Relaxed structures from a DFT study of atomic C adsorbed on Mo(321)

They can include metastable forms and reference structures, such as a clean host or a free molecule. Learned potentials proposed many of the starting structures, and made any amorphous part.

A slab (CMo66), relaxed in rev-vdW-DF2 with the first 30 atoms held:
67
Lattice="9.9571 0 0 -1.9914 11.1768 0 0 0 22.5" pbc="T T F"
Mo 0 0 6
Mo 7.966 1.863 6
Mo 5.974 3.726 6
Mo 3.983 5.588 6
Mo 1.991 7.451 6
Mo 0 9.314 6
Mo 2.987 0.532 6.841
Mo 0.996 2.395 6.841
Mo 8.961 4.258 6.841
Mo 6.97 6.121 6.841
Mo 4.978 7.983 6.841
Mo 2.987 9.846 6.841
Mo 5.974 1.065 7.683
Mo 3.983 2.927 7.683
Mo 1.991 4.79 7.683
Mo 0 6.653 7.683
Mo 7.966 8.516 7.683
Mo 5.974 10.379 7.683
Mo 8.961 1.597 8.525
Mo 6.97 3.46 8.525
Mo 4.978 5.322 8.525
Mo 2.987 7.185 8.525
Mo 0.996 9.048 8.525
Mo -0.996 10.911 8.525
Mo 3.983 0.266 9.366
Mo 1.991 2.129 9.366
Mo 0 3.992 9.366
Mo 7.966 5.854 9.366
Mo 5.974 7.717 9.366
Mo 3.983 9.58 9.366
Mo 6.988 0.791 10.219
Mo 5.003 2.644 10.219
Mo 3.015 4.506 10.204
Mo 1.009 6.383 10.212
Mo -0.986 8.247 10.195
Mo 6.983 10.102 10.228
Mo 0.029 1.306 11.066
Mo 8.005 3.169 11.076
Mo 6.03 5.021 11.066
Mo 4.035 6.905 11.059
Mo 2.021 8.744 11.078
Mo 0.028 10.627 11.067
Mo 3.023 1.836 11.907
Mo 1.02 3.686 11.917
Mo -0.939 5.589 11.925
Mo 6.995 7.438 11.902
Mo 5.006 9.306 11.898
Mo 3.019 11.128 11.925
Mo 2.118 6.01 12.701
Mo 7.975 0.549 12.796
Mo 6 2.373 12.776
Mo 4.055 4.222 12.775
Mo -0.015 8.002 12.759
Mo 7.963 9.857 12.772
Mo 0.956 1.071 13.493
Mo 8.926 2.944 13.482
Mo 6.99 4.8 13.499
Mo 4.982 6.674 13.454
Mo 0.934 10.47 13.507
Mo 2.86 8.433 13.572
Mo 3.963 1.569 14.237
Mo 1.955 3.426 14.21
Mo 7.858 7.194 14.227
Mo 5.896 9.028 14.222
Mo 3.927 10.867 14.231
Mo 0.124 5.503 14.284
C 1.261 7.246 14.252

A slab (CMo66), relaxed in rev-vdW-DF2 with the first 30 atoms held:
67
Lattice="9.9571 0 0 -1.9914 11.1768 0 0 0 22.5" pbc="T T F"
Mo 0 0 6
Mo 7.966 1.863 6
Mo 5.974 3.726 6
Mo 3.983 5.588 6
Mo 1.991 7.451 6
Mo 0 9.314 6
Mo 2.987 0.532 6.841
Mo 0.996 2.395 6.841
Mo 8.961 4.258 6.841
Mo 6.97 6.121 6.841
Mo 4.978 7.983 6.841
Mo 2.987 9.846 6.841
Mo 5.974 1.065 7.683
Mo 3.983 2.927 7.683
Mo 1.991 4.79 7.683
Mo 0 6.653 7.683
Mo 7.966 8.516 7.683
Mo 5.974 10.379 7.683
Mo 8.961 1.597 8.525
Mo 6.97 3.46 8.525
Mo 4.978 5.322 8.525
Mo 2.987 7.185 8.525
Mo 0.996 9.048 8.525
Mo -0.996 10.911 8.525
Mo 3.983 0.266 9.366
Mo 1.991 2.129 9.366
Mo 0 3.992 9.366
Mo 7.966 5.854 9.366
Mo 5.974 7.717 9.366
Mo 3.983 9.58 9.366
Mo 6.987 0.779 10.235
Mo 5.003 2.651 10.225
Mo 3.016 4.514 10.217
Mo 1.012 6.372 10.208
Mo -0.984 8.23 10.19
Mo 6.976 10.103 10.191
Mo 2.021 8.758 11.038
Mo 0.056 10.634 11.036
Mo 0.034 1.308 11.07
Mo 7.999 3.161 11.072
Mo 6.009 5.037 11.08
Mo 4.021 6.9 11.087
Mo 3.036 1.846 11.907
Mo 1.037 3.687 11.896
Mo -0.961 5.55 11.901
Mo 6.998 7.443 11.924
Mo 3.016 11.15 11.915
Mo 5.038 9.314 11.972
Mo 2.014 6.074 12.748
Mo -0.01 7.929 12.74
Mo 8.055 9.838 12.68
Mo 7.988 0.523 12.8
Mo 5.982 2.379 12.795
Mo 4.01 4.262 12.784
Mo 0.953 1.079 13.495
Mo 8.921 2.947 13.5
Mo 6.95 4.795 13.482
Mo 4.987 6.756 13.494
Mo 2.737 8.494 13.469
Mo 0.927 10.436 13.476
Mo 3.968 1.575 14.247
Mo 1.973 3.415 14.216
Mo 0.014 5.262 14.218
Mo 7.969 7.165 14.235
C 4.611 8.765 14.219
Mo 3.975 10.847 14.214
Mo 6.492 9.275 14.492

A slab (CMo66), relaxed in rev-vdW-DF2 with the first 30 atoms held:
67
Lattice="9.9571 0 0 -1.9914 11.1768 0 0 0 22.5" pbc="T T F"
Mo 0 0 6
Mo 7.966 1.863 6
Mo 5.974 3.726 6
Mo 3.983 5.588 6
Mo 1.991 7.451 6
Mo 0 9.314 6
Mo 2.987 0.532 6.841
Mo 0.996 2.395 6.841
Mo 8.961 4.258 6.841
Mo 6.97 6.121 6.841
Mo 4.978 7.983 6.841
Mo 2.987 9.846 6.841
Mo 5.974 1.065 7.683
Mo 3.983 2.927 7.683
Mo 1.991 4.79 7.683
Mo 0 6.653 7.683
Mo 7.966 8.516 7.683
Mo 5.974 10.379 7.683
Mo 8.961 1.597 8.525
Mo 6.97 3.46 8.525
Mo 4.978 5.322 8.525
Mo 2.987 7.185 8.525
Mo 0.996 9.048 8.525
Mo -0.996 10.911 8.525
Mo 3.983 0.266 9.366
Mo 1.991 2.129 9.366
Mo 0 3.992 9.366
Mo 7.966 5.854 9.366
Mo 5.974 7.717 9.366
Mo 3.983 9.58 9.366
Mo 6.976 0.789 10.191
Mo 4.995 2.642 10.235
Mo 3.012 4.514 10.225
Mo 1.025 6.377 10.217
Mo -0.979 8.235 10.207
Mo 6.982 10.093 10.19
Mo 0.056 1.32 11.036
Mo 0.03 10.62 11.038
Mo 8 3.171 11.07
Mo 6.008 5.024 11.072
Mo 4.017 6.9 11.081
Mo 2.03 8.763 11.087
Mo 3.016 1.836 11.915
Mo 1.045 3.709 11.907
Mo -0.955 5.55 11.895
Mo 7.005 7.413 11.901
Mo 5.006 9.306 11.924
Mo 5.038 0.001 11.974
Mo 8.056 0.524 12.679
Mo 0.023 7.936 12.748
Mo 7.956 9.791 12.74
Mo 5.997 2.386 12.8
Mo 3.991 4.242 12.795
Mo 2.019 6.125 12.784
Mo 0.927 1.122 13.475
Mo 8.918 2.942 13.495
Mo 6.929 4.81 13.5
Mo 4.959 6.658 13.482
Mo 2.996 8.618 13.495
Mo 0.747 10.356 13.469
Mo 3.975 1.533 14.215
Mo 1.977 3.436 14.247
Mo -0.018 5.278 14.216
Mo 7.981 7.125 14.218
Mo 5.979 9.029 14.235
C 2.622 10.627 14.22
Mo 4.502 11.141 14.492
